Relaxed structures from a DFT study of W on Zr's site in HfZrO4 (P21)

They can include metastable forms and reference structures, such as a clean host or a free molecule. Learned potentials proposed many of the starting structures, and made any amorphous part.

A periodic cell (Hf16O64WZr15, charge -2), relaxed in r2SCAN:
96
Lattice="-0.0046 0 10.5321 10.0993 0 5.2652 -0.0023 10.1551 5.266" pbc="T T T"
W 1.462 2.327 1.995
O 1.978 0.336 2.112
O 2.84 3.15 3.284
O 0.256 1.373 3.846
O 5.254 1.283 3.881
O 0.167 6.429 3.858
O 0.029 3.977 4.224
O 2.905 0.712 4.607
O 7.898 0.775 4.577
O 2.837 5.775 4.557
Hf 3.844 2.538 5.087
Hf 1.164 0.078 5.401
Hf 6.234 0.02 5.456
Hf 1.151 5.112 5.458
O 2.158 8.269 5.92
O 2.19 3.292 5.98
O 7.271 3.314 5.994
O 4.845 1.287 6.474
O 9.84 1.271 6.517
O 4.84 6.337 6.453
O 4.85 3.805 6.701
O 2.143 0.727 7.212
O 7.192 0.713 7.205
O 2.134 5.782 7.23
O 7.189 5.777 7.206
Zr 6.227 7.604 7.737
Zr 1.191 7.683 7.71
Zr 1.173 2.583 7.762
Zr 6.197 2.552 7.78
Zr 3.87 0.011 8.065
Zr 8.967 0.087 8.089
Zr 3.843 5.064 8.117
Zr 8.947 5.055 8.089
Zr 3.884 10.15 8.079
O 7.916 3.248 8.608
O 2.918 8.29 8.602
O 7.92 8.373 8.602
O 2.854 3.216 8.694
O 0.163 1.333 9.14
O 0.146 6.429 9.128
O 5.202 6.356 9.122
O 5.232 1.258 9.154
O 0.18 8.947 9.322
O 5.235 8.908 9.334
O 5.214 3.814 9.366
O 0.193 3.887 9.376
O 7.92 0.741 9.839
O 2.811 5.889 9.823
O 7.859 5.864 9.81
O 2.908 0.602 9.866
Hf 8.96 2.572 10.353
Hf 3.854 7.634 10.37
Hf 8.913 7.649 10.351
Hf 3.69 2.436 10.528
Hf 6.217 0.002 10.689
Hf 1.163 0.051 10.738
Hf 6.208 5.054 10.694
Hf 1.126 5.222 10.725
O 7.282 3.298 11.25
O 2.171 8.411 11.207
O 7.218 8.355 11.219
O 2.355 3.715 11.329
O 9.903 1.315 11.742
O 4.83 6.323 11.705
O 9.876 6.374 11.736
O 4.875 1.225 11.763
O 4.857 8.884 11.943
O 9.864 8.897 11.909
O 4.919 3.779 11.993
O 9.925 3.835 12.021
O 7.213 0.724 12.447
O 7.201 5.795 12.456
O 2.13 5.965 12.472
Zr 6.249 2.552 13.024
Zr 6.22 7.608 13.005
Zr 1.148 7.72 13.007
Zr 8.911 0.052 13.335
Zr 3.762 5.027 13.266
Zr 8.909 5.124 13.341
O 7.932 3.287 13.916
O 2.886 8.333 13.862
O 7.92 8.348 13.872
O 5.181 6.323 14.354
O 5.191 3.809 14.633
O 5.245 8.869 14.596
O 0.166 8.961 14.58
O 7.862 5.858 15.102
Hf 3.858 7.59 15.603
Hf 8.896 7.673 15.611
Hf 8.953 2.588 15.665
Hf 6.2 5.073 15.977
O 7.224 8.361 16.501
O 9.827 6.392 17.02
O 10.061 3.775 17.206
O 4.848 8.865 17.193
O 9.88 8.947 17.169

A periodic cell (Hf16O64WZr15, charge -4), relaxed in r2SCAN:
96
Lattice="-0.0046 0 10.5321 10.0993 0 5.2652 -0.0023 10.1551 5.266" pbc="T T T"
W 1.441 2.21 1.908
O 1.862 0.12 2.151
Zr 3.792 0.058 2.761
O 2.854 3.265 3.362
O 0.202 1.346 3.869
O 5.232 1.318 3.875
O 0.173 6.438 3.855
O 0.018 3.991 4.255
O 2.884 0.727 4.605
O 7.879 0.779 4.567
O 2.849 5.781 4.572
Hf 3.841 2.568 5.052
Hf 6.224 0.038 5.433
Hf 1.147 0.091 5.396
Hf 1.168 5.114 5.468
O 2.137 8.191 5.877
O 2.189 3.288 6.004
O 7.293 3.323 6.014
O 9.769 1.222 6.524
O 4.839 1.293 6.465
O 4.849 6.346 6.451
O 4.85 3.816 6.692
O 2.131 0.716 7.22
O 7.168 0.694 7.21
O 7.193 5.809 7.22
O 2.138 5.763 7.25
Zr 6.194 7.641 7.729
Zr 1.199 7.707 7.7
Zr 1.18 2.586 7.778
Zr 6.202 2.559 7.769
Zr 3.882 0.013 8.038
Zr 8.949 0.063 8.092
Zr 3.855 5.06 8.13
Zr 8.949 5.075 8.089
O 7.917 3.248 8.619
O 2.941 8.247 8.587
O 7.91 8.365 8.595
O 2.879 3.188 8.7
O 0.137 1.332 9.115
O 5.222 1.258 9.137
O 0.161 6.439 9.134
O 5.201 6.376 9.11
O 5.26 3.84 9.333
O 0.176 8.94 9.324
O 5.232 8.935 9.311
O 0.254 3.908 9.38
O 7.893 0.748 9.833
O 2.826 5.876 9.84
O 7.856 5.869 9.846
O 2.934 0.497 9.852
Hf 8.907 7.646 10.349
Hf 8.959 2.577 10.351
Hf 3.861 7.647 10.354
Hf 3.627 2.346 10.55
Hf 6.205 0.011 10.675
Hf 6.209 5.043 10.702
Hf 1.174 0.026 10.75
Hf 1.151 5.207 10.768
O 2.166 8.423 11.189
O 7.205 8.359 11.207
O 7.301 3.304 11.265
O 2.409 3.724 11.384
O 4.916 1.237 11.742
O 9.898 1.327 11.744
O 4.86 6.341 11.679
O 9.887 6.366 11.736
O 4.846 8.886 11.917
O 9.827 8.866 11.887
O 4.964 3.795 12.02
O 9.938 3.839 12.041
O 7.212 0.719 12.441
O 7.219 5.802 12.476
O 2.138 6 12.475
Zr 6.21 7.602 12.987
Zr 1.144 7.744 12.999
Zr 6.279 2.563 13.051
Zr 8.897 0.063 13.342
Zr 3.733 4.989 13.271
Zr 8.929 5.128 13.354
O 2.905 8.316 13.83
O 7.97 3.298 13.931
O 7.919 8.332 13.87
O 5.187 6.331 14.349
O 5.24 3.824 14.64
O 5.263 8.874 14.562
O 0.152 8.961 14.556
O 7.882 5.859 15.122
Hf 3.871 7.589 15.578
Hf 8.9 7.674 15.615
Hf 9.072 2.598 15.716
Hf 6.227 5.067 15.993
O 7.213 8.367 16.494
O 9.845 6.433 17.025
O 4.81 8.883 17.158
O 9.868 8.967 17.156
O 9.99 3.873 17.267

A periodic cell (Hf16O64WZr15, charge -3, atomic moments summing to 1 μB), relaxed in r2SCAN:
96
Lattice="-0.0046 0 10.5321 10.0993 0 5.2652 -0.0023 10.1551 5.266" pbc="T T T"
W 1.495 2.216 2.027
O 1.873 0.155 2.146
Zr 3.818 0.05 2.757
O 2.84 3.282 3.366
O 0.227 1.36 3.846
O 5.237 1.315 3.872
O 0.169 6.429 3.852
O 0.017 3.983 4.246
O 2.886 0.735 4.597
O 7.889 0.789 4.573
O 2.848 5.795 4.577
Hf 3.846 2.568 5.064
Hf 6.219 0.034 5.434
Hf 1.158 0.083 5.398
Hf 1.165 5.114 5.463
O 2.136 8.215 5.889
O 2.192 3.293 6.004
O 7.261 3.316 5.995
O 4.844 1.294 6.467
O 9.839 1.271 6.499
O 4.841 6.352 6.459
O 4.845 3.82 6.698
O 2.137 0.718 7.22
O 7.189 0.71 7.198
O 2.131 5.768 7.249
O 7.192 5.795 7.215
Zr 6.204 7.632 7.736
Zr 1.194 7.7 7.706
Zr 1.18 2.585 7.77
Zr 6.188 2.561 7.777
Zr 3.878 0.012 8.047
Zr 8.959 0.077 8.069
Zr 3.842 5.063 8.131
Zr 8.95 5.059 8.082
O 7.913 3.243 8.61
O 2.934 8.253 8.588
O 7.913 8.378 8.597
O 2.866 3.19 8.713
O 0.167 1.337 9.146
O 5.232 1.256 9.137
O 0.161 6.428 9.133
O 5.199 6.369 9.117
O 5.24 3.827 9.35
O 0.176 8.946 9.32
O 5.229 8.932 9.314
O 0.211 3.881 9.392
O 7.92 0.739 9.828
O 2.822 5.861 9.848
O 7.851 5.87 9.83
O 2.935 0.528 9.874
Hf 8.904 7.642 10.344
Hf 8.954 2.575 10.352
Hf 3.858 7.641 10.356
Hf 3.674 2.373 10.553
Hf 1.169 0.014 10.736
Hf 6.205 5.053 10.698
Hf 1.136 5.189 10.762
O 2.169 8.419 11.193
O 7.207 8.362 11.207
O 7.29 3.305 11.255
O 2.358 3.662 11.377
O 4.939 1.228 11.736
O 9.908 1.325 11.74
O 4.85 6.34 11.694
O 9.882 6.37 11.734
O 4.851 8.892 11.922
O 9.83 8.881 11.885
O 4.929 3.785 12.006
O 9.932 3.839 12.037
O 7.232 0.722 12.441
O 7.211 5.8 12.468
O 2.136 5.972 12.474
Zr 6.26 2.557 13.031
Zr 6.218 7.612 12.989
Zr 1.148 7.726 12.997
Zr 8.915 0.062 13.342
Zr 3.757 5.025 13.288
Zr 8.922 5.131 13.346
O 2.9 8.322 13.838
O 7.951 3.29 13.917
O 7.924 8.341 13.866
O 5.193 6.337 14.362
O 5.231 3.826 14.636
O 5.262 8.875 14.568
O 0.16 8.955 14.56
O 7.878 5.853 15.115
Hf 3.868 7.601 15.591
Hf 8.903 7.671 15.611
Hf 8.965 2.606 15.683
Hf 6.228 10.154 15.938
Hf 6.207 5.088 15.988
O 7.219 8.355 16.495
O 9.846 6.42 17.02
O 9.98 3.836 17.227
O 4.825 8.882 17.165
O 9.875 8.96 17.162

A periodic cell (Hf16O64WZr15, charge -1, atomic moments summing to 1 μB), relaxed in r2SCAN:
96
Lattice="-0.0046 0 10.5321 10.0993 0 5.2652 -0.0023 10.1551 5.266" pbc="T T T"
O 2.107 0.523 1.998
W 1.237 2.376 2.232
O 2.842 3.185 3.296
O 0.202 1.34 3.854
O 5.241 1.277 3.876
O 0.174 6.413 3.862
O 0.04 3.944 4.21
O 2.874 0.714 4.594
O 7.883 0.768 4.568
O 2.834 5.801 4.56
Hf 3.829 2.539 5.074
Hf 1.158 0.047 5.421
Hf 6.217 0.017 5.457
Hf 1.152 5.1 5.453
O 2.179 8.33 5.939
O 2.18 3.289 5.966
O 7.253 3.3 5.974
O 9.801 1.235 6.504
O 4.827 1.289 6.472
O 4.846 6.355 6.453
O 4.862 3.826 6.683
O 2.136 0.719 7.207
O 7.17 0.707 7.208
O 2.147 5.805 7.208
O 7.194 5.782 7.196
Zr 6.218 2.557 7.734
Zr 6.245 7.611 7.743
Zr 1.183 7.659 7.728
Zr 1.186 2.567 7.763
Zr 3.855 0.028 8.072
Zr 8.917 0.044 8.093
Zr 3.857 5.106 8.066
Zr 8.937 5.074 8.09
Zr 3.896 10.141 8.092
O 7.912 3.247 8.608
O 2.898 3.261 8.616
O 2.908 8.297 8.607
O 7.933 8.366 8.61
O 5.231 1.279 9.142
O 0.17 6.389 9.136
O 5.215 6.357 9.121
O 0.162 1.317 9.15
O 5.243 3.826 9.349
O 0.184 8.927 9.333
O 0.193 3.847 9.383
O 5.238 8.892 9.352
O 7.894 0.74 9.842
O 2.832 5.846 9.831
O 7.87 5.877 9.817
O 2.834 0.787 9.856
Hf 3.897 2.567 10.374
Hf 8.934 2.565 10.367
Hf 3.855 7.622 10.377
Hf 8.921 7.649 10.367
Hf 1.16 0.029 10.719
Hf 6.209 0.003 10.711
Hf 1.17 5.121 10.734
Hf 6.233 5.097 10.711
O 2.177 8.39 11.221
O 7.232 8.369 11.235
O 7.272 3.311 11.252
O 2.32 3.449 11.259
O 9.893 1.299 11.744
O 4.844 6.344 11.717
O 9.884 6.364 11.737
O 4.823 1.274 11.75
O 9.898 8.892 11.933
O 4.923 3.815 11.957
O 9.935 3.826 12.026
O 4.85 8.896 11.957
O 7.191 0.726 12.454
O 7.209 5.807 12.459
O 2.148 5.886 12.46
Zr 6.237 2.557 13.023
Zr 6.215 7.622 13.011
Zr 1.158 7.678 13.001
Zr 8.905 0.042 13.34
Zr 3.788 5.025 13.299
Zr 8.915 5.113 13.348
O 7.929 3.276 13.907
O 7.925 8.331 13.882
O 2.868 8.365 13.882
O 5.191 6.335 14.368
O 5.197 3.807 14.614
O 0.173 8.944 14.596
O 5.226 8.891 14.612
O 7.874 5.842 15.106
Hf 3.856 7.6 15.611
Hf 8.912 7.64 15.628
Hf 8.933 2.566 15.65
Hf 6.2 5.08 15.968
O 7.238 8.367 16.503
O 9.868 6.361 17.01
O 9.975 3.791 17.242
O 4.869 8.883 17.214
O 9.892 8.919 17.193

A periodic cell (Hf32O128WZr31, charge +2), relaxed in r2SCAN:
192
Lattice="10.1016 -10.1551 -0.0009 -10.1016 -10.1551 0.0009 -10.097 0 -10.5312" pbc="T T T"
Hf -13.992 -15.218 -10.367
Hf -8.926 -15.223 -10.376
Hf -13.977 -10.156 -10.362
Hf -8.931 -10.161 -10.362
Hf -3.892 -10.156 -10.366
Hf -19.043 -10.143 -10.395
Hf -13.977 -5.08 -10.372
Hf -8.939 -5.076 -10.365
O -7.989 -17.14 -9.769
O -7.906 -11.966 -9.83
O -12.954 -11.949 -9.832
O -2.843 -11.943 -9.83
O -12.978 -6.884 -9.839
O -7.903 -6.866 -9.833
O -2.811 -6.839 -9.814
O -7.876 -1.721 -9.801
O -10.25 -18.976 -9.335
O -10.313 -14.011 -9.339
O -5.25 -13.957 -9.327
O -15.367 -8.891 -9.327
O -10.302 -8.889 -9.346
O -5.242 -8.874 -9.332
O -10.301 -3.787 -9.334
O -5.254 -3.797 -9.334
O -5.298 -16.51 -9.131
O -15.334 -11.418 -9.124
O -10.286 -11.445 -9.127
O -5.23 -11.417 -9.132
O -0.175 -11.389 -9.142
O -10.299 -6.343 -9.132
O -5.227 -6.339 -9.13
O -10.183 -16.559 -9.004
O -7.993 -19.439 -8.557
O -13.005 -14.514 -8.612
O -7.942 -14.542 -8.626
O -2.904 -14.53 -8.616
O -7.948 -9.452 -8.611
O -13.004 -9.443 -8.609
O -2.884 -9.426 -8.629
O -7.946 -4.348 -8.619
W -8.941 -17.753 -8.09
Zr -13.974 -12.679 -8.065
Zr -8.917 -12.695 -8.062
Zr -3.857 -12.676 -8.069
Zr -13.982 -7.612 -8.072
Zr -8.925 -7.609 -8.07
Zr -3.877 -7.594 -8.063
Zr -8.926 -2.523 -8.067
Zr -6.21 -15.161 -7.761
Zr -1.201 -10.15 -7.762
Zr -11.322 -15.207 -7.714
Zr -16.33 -10.153 -7.728
Zr -11.288 -10.153 -7.741
Zr -6.238 -10.142 -7.735
Zr -11.291 -5.061 -7.732
Zr -6.247 -5.069 -7.735
O -7.419 -17.16 -7.266
O -12.259 -11.995 -7.186
O -7.203 -12 -7.198
O -2.15 -11.974 -7.196
O -12.296 -6.891 -7.182
O -7.218 -6.907 -7.189
O -2.156 -6.89 -7.181
O -7.227 -1.807 -7.179
O 0.242 -8.794 -6.82
O -9.926 -13.979 -6.666
O -4.86 -13.954 -6.676
O -14.985 -8.883 -6.673
O -9.93 -8.883 -6.679
O -4.855 -8.883 -6.672
O -9.927 -3.787 -6.667
O -4.874 -3.803 -6.669
O -9.834 -16.549 -6.535
O -4.98 -16.504 -6.479
O -14.967 -11.413 -6.473
O -9.902 -11.428 -6.469
O -4.852 -11.42 -6.468
O 0.189 -11.376 -6.468
O -9.922 -6.338 -6.464
O -4.86 -6.342 -6.465
O -7.252 -14.512 -5.996
O -2.216 -14.48 -5.97
O -12.308 -9.419 -5.974
O -7.25 -9.417 -5.969
O -2.157 -9.409 -5.978
O 2.865 -9.436 -5.956
O -7.263 -4.329 -5.969
O -2.198 -4.349 -5.963
Hf -6.218 -17.815 -5.383
Hf -11.271 -12.691 -5.433
Hf -6.222 -12.689 -5.438
Hf -1.17 -12.685 -5.434
Hf -11.284 -7.619 -5.441
Hf -6.229 -7.619 -5.44
Hf -1.187 -7.604 -5.442
Hf -6.22 -2.544 -5.437
Hf -8.919 -15.227 -5.099
Hf -3.889 -15.244 -5.106
Hf -13.969 -10.166 -5.097
Hf -8.929 -10.152 -5.104
Hf 1.216 -10.195 -5.074
Hf -3.867 -10.15 -5.102
Hf -8.934 -5.079 -5.094
Hf -3.891 -5.077 -5.093
O -2.874 -17.041 -4.585
O -7.897 -11.954 -4.569
O 2.206 -11.965 -4.552
O -2.842 -11.944 -4.567
O -7.9 -6.876 -4.556
O -2.85 -6.879 -4.571
O 2.209 -6.874 -4.596
O -2.851 -1.8 -4.568
O -5.251 -13.966 -4.078
O -0.204 -13.962 -4.064
O -10.303 -8.885 -4.077
O -5.243 -8.886 -4.072
O -0.164 -8.889 -4.13
O 4.854 -8.89 -4.062
O -5.256 -3.808 -4.065
O -0.197 -3.806 -4.07
O -5.241 -16.507 -3.857
O -0.192 -16.502 -3.852
O -10.28 -11.426 -3.869
O -5.227 -11.422 -3.869
O -0.174 -11.429 -3.855
O 4.869 -11.426 -3.864
O -5.236 -6.351 -3.858
O -0.184 -6.344 -3.901
O -7.942 -14.531 -3.362
O -2.909 -14.537 -3.356
O -2.885 -9.441 -3.357
O -2.902 -19.605 -3.346
O 2.148 -14.535 -3.336
O -7.946 -9.444 -3.343
O 2.17 -9.446 -3.337
O -2.901 -4.376 -3.348
Zr -3.879 -17.763 -2.801
Zr -8.919 -12.693 -2.805
Zr -3.869 -12.691 -2.802
Zr 1.173 -12.697 -2.787
Zr -8.928 -7.613 -2.805
Zr -3.869 -7.613 -2.799
Zr 1.177 -7.611 -2.81
Zr -3.872 -2.54 -2.799
Zr -6.238 -15.222 -2.462
Zr -1.2 -15.219 -2.471
Zr -11.292 -10.158 -2.492
Zr -6.237 -10.156 -2.479
Zr -1.188 -10.158 -2.477
Zr 3.866 -10.162 -2.453
Zr -6.24 -5.077 -2.47
Zr -1.187 -5.07 -2.477
O -2.17 -17.07 -1.94
O -7.217 -11.983 -1.92
O -2.16 -11.993 -1.924
O 2.888 -11.998 -1.916
O -7.248 -6.897 -1.875
O -2.161 -6.908 -1.931
O 2.885 -6.912 -1.933
O -2.16 -1.835 -1.931
O -4.88 -13.956 -1.406
O 0.182 -13.971 -1.395
O -9.934 -8.892 -1.422
O -4.89 -8.879 -1.399
O 0.169 -8.884 -1.429
O 5.229 -8.887 -1.403
O -4.885 -3.811 -1.401
O 0.171 -3.805 -1.41
O -4.861 -16.501 -1.195
O 0.156 -16.503 -1.151
O -9.907 -11.42 -1.203
O -4.862 -11.419 -1.2
O 0.188 -11.427 -1.196
O 5.244 -11.427 -1.2
O -4.865 -6.349 -1.201
O 0.19 -6.345 -1.214
O -2.218 -14.486 -0.711
O 2.845 -14.509 -0.687
O -7.26 -9.417 -0.685
O -2.213 -9.414 -0.711
O 2.844 -9.42 -0.697
O 7.897 -9.419 -0.705
O -2.215 -4.335 -0.708
O 2.828 -4.322 -0.708
Hf -1.221 -17.8 -0.211
Hf -6.233 -12.684 -0.169
Hf -1.185 -12.697 -0.169
Hf 3.871 -12.688 -0.17
Hf -6.221 -7.632 -0.18
Hf -1.185 -7.616 -0.179
Hf 3.863 -7.615 -0.17
Hf -1.182 -2.539 -0.181

A periodic cell (Hf32O128WZr31, atomic moments summing to 1.9 μB), relaxed in r2SCAN:
192
Lattice="10.1016 -10.1551 -0.0009 -10.1016 -10.1551 0.0009 -10.097 0 -10.5312" pbc="T T T"
Hf -13.978 -15.224 -10.359
Hf -13.974 -10.15 -10.36
Hf -3.873 -10.152 -10.356
Hf -19.032 -10.137 -10.363
Hf -8.925 -10.147 -10.361
Hf -13.976 -5.073 -10.363
Hf -8.926 -5.069 -10.362
Hf -8.917 -15.233 -10.347
O -7.896 -17.013 -9.794
O -12.947 -11.952 -9.832
O -2.847 -11.953 -9.831
O -7.896 -11.941 -9.832
O -12.945 -6.873 -9.832
O -7.896 -6.868 -9.83
O -2.84 -6.865 -9.83
O -7.884 -1.751 -9.813
O -10.299 -13.97 -9.332
O -5.243 -13.961 -9.336
O -15.341 -8.878 -9.333
O -10.294 -8.875 -9.33
O -5.242 -8.877 -9.33
O -0.193 -8.864 -9.3
O -10.293 -3.792 -9.333
O -5.244 -3.797 -9.333
O -10.261 -16.525 -9.12
O -5.226 -16.5 -9.129
O -15.328 -11.415 -9.123
O -10.282 -11.42 -9.129
O -5.228 -11.42 -9.123
O -0.175 -11.404 -9.127
O -10.28 -6.336 -9.127
O -5.229 -6.339 -9.127
O -7.938 -19.497 -8.611
O -12.989 -14.525 -8.607
O -7.932 -14.486 -8.619
O -2.889 -14.525 -8.611
O -12.989 -9.445 -8.608
O -7.942 -9.443 -8.606
O -2.889 -9.444 -8.605
O -7.941 -4.358 -8.611
W -8.946 -17.791 -8.108
Zr -13.963 -12.682 -8.063
Zr -8.916 -12.675 -8.065
Zr -3.867 -12.69 -8.06
Zr -13.966 -7.606 -8.064
Zr -8.916 -7.602 -8.063
Zr -3.863 -7.603 -8.064
Zr -8.92 -2.523 -8.062
Zr -11.272 -15.23 -7.733
Zr -6.263 -15.249 -7.741
Zr -16.336 -10.136 -7.733
Zr -11.282 -10.143 -7.73
Zr -6.231 -10.142 -7.73
Zr -1.174 -10.131 -7.726
Zr -11.285 -5.063 -7.731
Zr -6.232 -5.062 -7.733
O -7.261 -17.092 -7.187
O -12.254 -11.984 -7.188
O -7.208 -11.976 -7.186
O -2.155 -11.981 -7.19
O -12.261 -6.903 -7.185
O -7.207 -6.904 -7.186
O -2.155 -6.905 -7.187
O -7.211 -1.819 -7.192
O -9.918 -13.958 -6.672
O -4.88 -13.971 -6.678
O -14.968 -8.888 -6.677
O -9.919 -8.877 -6.666
O -4.862 -8.88 -6.666
O 0.228 -8.863 -6.672
O -9.922 -3.798 -6.668
O -4.867 -3.802 -6.67
O -9.876 -16.508 -6.504
O -4.883 -16.507 -6.47
O -14.955 -11.415 -6.467
O -9.903 -11.415 -6.46
O -4.85 -11.421 -6.463
O 0.193 -11.411 -6.463
O -9.906 -6.337 -6.462
O -4.854 -6.34 -6.464
O -7.257 -14.488 -5.97
O -2.209 -14.487 -5.968
O -12.302 -9.41 -5.964
O -7.25 -9.408 -5.962
O -2.181 -9.409 -5.964
O 2.874 -9.446 -5.954
O -7.254 -4.33 -5.968
O -2.193 -4.341 -5.967
Hf -6.248 -17.778 -5.449
Hf -11.272 -12.691 -5.436
Hf -6.222 -12.691 -5.44
Hf -1.175 -12.687 -5.436
Hf -11.275 -7.61 -5.432
Hf -6.222 -7.611 -5.433
Hf -1.157 -7.606 -5.45
Hf -6.222 -2.531 -5.437
Hf -8.926 -15.236 -5.109
Hf -3.888 -15.234 -5.102
Hf -13.98 -10.15 -5.094
Hf -8.926 -10.148 -5.091
Hf -3.871 -10.149 -5.095
Hf 1.179 -10.15 -5.095
Hf -8.928 -5.07 -5.093
Hf -3.872 -5.076 -5.096
O -2.854 -17.029 -4.57
O 2.203 -11.956 -4.565
O -7.895 -11.947 -4.564
O -2.848 -11.947 -4.565
O -7.897 -6.87 -4.559
O -2.842 -6.876 -4.567
O 2.198 -6.877 -4.558
O -2.847 -1.796 -4.566
O -5.247 -13.955 -4.07
O -0.198 -13.955 -4.067
O -10.297 -8.876 -4.06
O -5.244 -8.879 -4.066
O -0.196 -8.877 -4.069
O 4.855 -8.876 -4.067
O -5.245 -3.801 -4.069
O -0.191 -3.8 -4.071
O -5.237 -16.493 -3.862
O -0.182 -16.495 -3.86
O -10.281 -11.418 -3.858
O -5.229 -11.416 -3.861
O -0.18 -11.417 -3.862
O 4.871 -11.418 -3.862
O -5.23 -6.342 -3.859
O -0.185 -6.337 -3.881
O -2.894 -19.602 -3.339
O -7.943 -14.524 -3.348
O -2.898 -14.527 -3.347
O 2.156 -14.525 -3.341
O -7.944 -9.442 -3.336
O -2.895 -9.449 -3.342
O 2.157 -9.444 -3.341
O -2.892 -4.367 -3.345
Zr -3.873 -17.757 -2.802
Zr -8.914 -12.683 -2.801
Zr -3.867 -12.684 -2.8
Zr 1.183 -12.682 -2.797
Zr -8.918 -7.6 -2.794
Zr -3.865 -7.605 -2.798
Zr 1.181 -7.602 -2.801
Zr -3.869 -2.527 -2.799
Zr -6.236 -15.219 -2.468
Zr -1.186 -15.218 -2.466
Zr -11.285 -10.142 -2.465
Zr -6.232 -10.142 -2.466
Zr -1.182 -10.143 -2.469
Zr 3.869 -10.143 -2.466
Zr -6.234 -5.065 -2.464
Zr -1.183 -5.062 -2.472
O -2.159 -17.064 -1.923
O -7.209 -11.981 -1.919
O -2.157 -11.986 -1.924
O 2.894 -11.985 -1.923
O -7.218 -6.901 -1.903
O -2.155 -6.904 -1.925
O 2.891 -6.904 -1.92
O -2.156 -1.827 -1.925
O -4.873 -13.953 -1.403
O 0.18 -13.956 -1.403
O -9.918 -8.877 -1.39
O -4.873 -8.877 -1.401
O 0.181 -8.878 -1.404
O 5.235 -8.879 -1.402
O -4.87 -3.802 -1.406
O 0.18 -3.798 -1.406
O -4.856 -16.492 -1.198
O 0.191 -16.492 -1.194
O -9.903 -11.41 -1.193
O -4.855 -11.416 -1.198
O 0.195 -11.416 -1.198
O 5.247 -11.417 -1.196
O -4.859 -6.34 -1.195
O 0.195 -6.335 -1.204
O -2.205 -14.489 -0.702
O 2.848 -14.491 -0.7
O -7.256 -9.409 -0.693
O -2.203 -9.409 -0.701
O 2.849 -9.409 -0.699
O 7.909 -9.414 -0.69
O -2.202 -4.331 -0.703
O 2.843 -4.322 -0.7
Hf -1.178 -17.763 -0.174
Hf -6.225 -12.68 -0.166
Hf -1.173 -12.692 -0.171
Hf 3.876 -12.691 -0.166
Hf -6.231 -7.611 -0.156
Hf -1.173 -7.609 -0.172
Hf 3.877 -7.61 -0.17
Hf -1.176 -2.53 -0.171
